Relaxed crystal structures

LiGd2AsS2 (Immm), relaxed in r2SCAN:
{"group": "Immm", "cell": {"a": 4.079, "b": 5.518, "c": 12.506}, "sites": [["Li", "2a", 0, 0, 0], ["Gd", "4i", 0, 0, 0.3392], ["As", "2d", 0.5, 0, 0.5], ["S", "4j", 0.5, 0, 0.1828]]}

GdCu3S3 (R-3), relaxed in r2SCAN:
{"group": "R-3", "cell": {"a": 6.675, "c": 19.259}, "sites": [["Gd", "6c", 0, 0, 0.3335], ["S", "18f", 0.3326, 0.0008, 0.0853], ["Cu", "18f", 0.3275, -0.0061, 0.2098]]}

K3GdCu2S4 (R-3m), relaxed in r2SCAN:
{"group": "R-3m", "cell": {"a": 4.008, "c": 50.517}, "sites": [["Gd", "3a", 0, 0, 0], ["K", "3b", 0, 0, 0.5], ["K", "6c", 0, 0, 0.4067], ["S", "6c", 0, 0, 0.3031], ["S", "6c", 0, 0, 0.12], ["Cu", "6c", 0, 0, 0.2133]]}

Cs3GdCu2S4 (R-3m), relaxed in r2SCAN:
{"group": "R-3m", "cell": {"a": 4.058, "c": 57.019}, "sites": [["Gd", "3a", 0, 0, 0], ["Cs", "3b", 0, 0, 0.5], ["Cs", "6c", 0, 0, 0.4048], ["S", "6c", 0, 0, 0.3069], ["S", "6c", 0, 0, 0.1191], ["Cu", "6c", 0, 0, 0.2143]]}

GdCuS2 (P21/c), relaxed in r2SCAN:
{"group": "P2_1/c", "cell": {"a": 6.419, "b": 7.045, "c": 6.761, "beta": 97.63}, "sites": [["Gd", "4e", 0.3075, 0.0505, 0.1979], ["Cu", "4e", 0.0816, 0.6575, 0.0541], ["S", "4e", 0.0879, 0.3846, 0.2792], ["S", "4e", 0.5789, 0.2733, -0.0025]]}

Cs3GdCu2S4 (R-3m), relaxed in r2SCAN:
{"group": "R-3m", "cell": {"a": 4.058, "c": 114.036}, "sites": [["Cs", "3a", 0, 0, 0], ["Cs", "3b", 0, 0, 0.5], ["Cs", "6c", 0, 0, 0.4048], ["Cs", "6c", 0, 0, 0.4524], ["Gd", "6c", 0, 0, 0.2976], ["S", "6c", 0, 0, 0.3559], ["S", "6c", 0, 0, 0.0489], ["S", "6c", 0, 0, 0.2381], ["S", "6c", 0, 0, 0.1429], ["Cu", "6c", 0, 0, 0.0953], ["Cu", "6c", 0, 0, 0.1905]]}

Rb3GdCu2S4 (R-3m), relaxed in r2SCAN:
{"group": "R-3m", "cell": {"a": 4.035, "c": 107.016}, "sites": [["Rb", "3a", 0, 0, 0], ["Rb", "3b", 0, 0, 0.5], ["Rb", "6c", 0, 0, 0.4057], ["Rb", "6c", 0, 0, 0.4529], ["Gd", "6c", 0, 0, 0.2971], ["S", "6c", 0, 0, 0.3554], ["S", "6c", 0, 0, 0.0504], ["S", "6c", 0, 0, 0.2373], ["S", "6c", 0, 0, 0.1431], ["Cu", "6c", 0, 0, 0.096], ["Cu", "6c", 0, 0, 0.1902]]}

RbCuS (Cmcm), no spin, relaxed in r2SCAN:
{"group": "Cmcm", "cell": {"a": 5.015, "b": 14.519, "c": 4.968}, "sites": [["Rb", "4c", 0, 0.3509, 0.25], ["Cu", "4a", 0, 0, 0], ["S", "4c", 0, 0.1207, 0.25]]}
